Relaxed structures: P-3m1 La2O3(0001) on R-3m KLaTe2(10-14)

10 cells of La2O3(0001) on 3 of KLaTe2(10-14), with [5-4-10] along [3-2-1-1]; the film is strained by +4.1% and −1.3% in the plane and −1.7% along its normal. The learned potential PET-MAD placed the film on the substrate, for up to three pairs of terminations. DFT then relaxed up to 6 Å on each side of the interface, with the rest of the substrate held and the rest of the film rigid, and the same atoms of each slab alone.

The strained slab of P-3m1 La2O3(0001) alone (60 La and 90 O atoms), relaxed in r2SCAN+rVV10:
150
Lattice="4.6917 9.7339 0 -9.3835 9.7339 0 0 0 30.24" pbc="T T F"
O -0.219 5.387 7.095
O -2.056 13.175 7.113
O -5.825 14.144 7.084
O -3.988 6.362 7.191
O -4.879 10.25 7.209
O -8.636 11.23 7.168
O 1.694 12.208 7.15
O -1.131 9.27 7.305
O -3.034 17.064 7.322
O 2.61 8.294 7.358
La 1.378 3.741 7.726
La -2.38 4.697 7.743
La -4.243 12.502 7.738
La 0.395 7.54 7.789
La -3.351 8.563 7.779
La -7.079 9.587 7.782
La 3.258 10.566 7.776
La -0.487 11.536 7.763
La -1.456 15.354 7.77
La -5.226 16.291 7.79
O -0.83 3.22 9.237
O 1.939 5.94 9.175
O -1.77 6.991 9.213
O -6.45 11.994 9.249
O 0.08 13.858 9.22
O -3.697 14.734 9.187
O -5.466 8.127 9.296
O 1.091 10.159 9.333
O -2.688 11.082 9.295
O -4.526 18.921 9.338
La 0.745 1.661 10.713
La -0.208 5.53 10.72
La -3.952 6.539 10.717
La 2.635 8.537 10.705
La -1.114 9.487 10.708
La -4.871 10.429 10.71
La 1.667 12.365 10.716
La -2.097 13.324 10.719
La -5.846 14.286 10.721
La -3.003 17.285 10.709
O 0.448 7.782 11.295
O -3.29 8.752 11.336
O -1.463 15.576 11.317
O -5.202 16.548 11.286
O 1.36 3.877 11.381
O -2.4 4.86 11.36
O -7.056 9.731 11.367
O 3.248 10.71 11.379
O -0.518 11.674 11.382
O -4.275 12.639 11.385
O 0.741 1.695 13.137
O -0.197 5.588 13.137
O -3.951 6.562 13.137
O 2.618 8.508 13.137
O -1.136 9.482 13.137
O -4.889 10.455 13.137
O 1.679 12.402 13.137
O -2.074 13.375 13.137
O -5.827 14.349 13.137
O -3.012 17.269 13.137
La 1.368 3.905 13.77
La -2.386 4.878 13.77
La 0.429 7.799 13.77
La -3.324 8.772 13.77
La -7.077 9.745 13.77
La 3.245 10.719 13.77
La -0.509 11.692 13.77
La -4.262 12.665 13.77
La -1.447 15.586 13.77
La -5.2 16.559 13.77
O -0.822 3.303 15.236
O 1.993 6.223 15.236
O -1.76 7.197 15.236
O -5.514 8.17 15.236
O 1.055 10.117 15.236
O -2.699 11.09 15.236
O -6.452 12.064 15.236
O 0.116 14.011 15.236
O -3.637 14.984 15.236
O -4.576 18.878 15.236
La 0.741 1.72 16.697
La -0.197 5.614 16.697
La -3.95 6.587 16.697
La 2.618 8.534 16.697
La -1.135 9.508 16.697
La -4.889 10.481 16.697
La 1.68 12.428 16.697
La -2.074 13.401 16.697
La -5.827 14.374 16.697
La -3.012 17.295 16.697
O 1.369 3.934 17.332
O -2.385 4.907 17.332
O 0.43 7.827 17.332
O -3.323 8.801 17.332
O -7.076 9.774 17.332
O 3.245 10.748 17.332
O -0.508 11.721 17.332
O -4.261 12.694 17.332
O -1.446 15.614 17.332
O -5.2 16.588 17.332
O 0.736 1.735 19.096
O -0.202 5.628 19.096
O -3.955 6.602 19.096
O 2.613 8.549 19.096
O -1.14 9.522 19.096
O -4.894 10.495 19.096
O 1.675 12.442 19.096
O -2.079 13.416 19.096
O -5.832 14.389 19.096
O -3.017 17.309 19.096
La 1.369 3.952 19.749
La -2.385 4.926 19.749
La 0.43 7.846 19.749
La -3.323 8.819 19.749
La -7.077 9.792 19.749
La 3.245 10.766 19.749
La -0.508 11.739 19.749
La -4.261 12.713 19.749
La -1.446 15.633 19.749
La -5.2 16.606 19.749
O -0.835 3.361 21.208
O 1.98 6.281 21.208
O -1.773 7.255 21.208
O -5.527 8.228 21.208
O 1.042 10.175 21.208
O -2.712 11.148 21.208
O -6.465 12.122 21.208
O 0.103 14.069 21.208
O -3.65 15.042 21.208
O -4.588 18.936 21.208
La 0.741 1.952 22.738
La -0.198 5.846 22.738
La -3.951 6.819 22.738
La 2.618 8.766 22.738
La -1.136 9.739 22.738
La -4.889 10.713 22.738
La 1.679 12.659 22.738
La -2.074 13.633 22.738
La -5.828 14.606 22.738
La -3.013 17.526 22.738
O 1.364 4.143 23.322
O -2.39 5.116 23.322
O 0.425 8.037 23.322
O -3.328 9.01 23.322
O -7.082 9.983 23.322
O 3.24 10.957 23.322
O -0.513 11.93 23.322
O -4.267 12.903 23.322
O -1.452 15.824 23.322
O -5.205 16.797 23.322
